Relaxed structures: AgAlSeTe

In AgAlSeTe, every Al atom was replaced by Ga or In. Each began in the structure of AgAlSeTe, and the atoms and the lattice relaxed within its symmetry.

AgAlSeTe (I212121), relaxed in LDA (SIESTA):
{"group": "I2_12_12_1", "cell": {"a": 5.988, "b": 6.191, "c": 11.435}, "sites": [["Ag", "4c", 0, 0.25, 0.6075], ["Al", "4c", 0, 0.25, 0.1188], ["Se", "4b", 0.25, 0.0362, 0], ["Te", "4a", 0.241, 0.5, 0.25]]}

AgGaSeTe (I212121), relaxed in LDA (SIESTA):
{"group": "I2_12_12_1", "cell": {"a": 5.974, "b": 6.209, "c": 11.512}, "sites": [["Ag", "4c", 0, 0.25, 0.6065], ["Ga", "4c", 0, 0.25, 0.1212], ["Se", "4b", 0.25, 0.0326, 0], ["Te", "4a", 0.2458, 0.5, 0.25]]}

AgInSeTe (I212121), relaxed in LDA (SIESTA):
{"group": "I2_12_12_1", "cell": {"a": 6.164, "b": 6.295, "c": 12.229}, "sites": [["Ag", "4c", 0, 0.25, 0.6093], ["In", "4c", 0, 0.25, 0.1214], ["Se", "4b", 0.25, 0.0075, 0], ["Te", "4a", 0.2319, 0.5, 0.75]]}

AgGaSeTe (I212121), held on the lattice of AgAlSeTe, relaxed in r2SCAN (VASP):
{"group": "I2_12_12_1", "cell": {"a": 6.109, "b": 6.305, "c": 11.446}, "sites": [["Ag", "4c", 0, 0.25, 0.6106], ["Ga", "4c", 0, 0.25, 0.1185], ["Se", "4b", 0.25, 0.0374, 0], ["Te", "4a", 0.2362, 0.5, 0.25]]}

AgGaSeTe (I212121), held on the lattice of AgAlSeTe, relaxed in PBEsol (VASP):
{"group": "I2_12_12_1", "cell": {"a": 6.042, "b": 6.182, "c": 11.525}, "sites": [["Ag", "4c", 0, 0.25, 0.6111], ["Ga", "4c", 0, 0.25, 0.1186], ["Se", "4b", 0.25, 0.03, 0], ["Te", "4a", 0.2414, 0.5, 0.25]]}

AgGaSeTe (I212121), held on the lattice of AgAlSeTe, relaxed in LDA (SIESTA):
{"group": "I2_12_12_1", "cell": {"a": 5.989, "b": 6.192, "c": 11.434}, "sites": [["Ag", "4c", 0, 0.25, 0.6064], ["Ga", "4c", 0, 0.25, 0.1212], ["Se", "4b", 0.25, 0.0325, 0], ["Te", "4a", 0.2457, 0.5, 0.25]]}
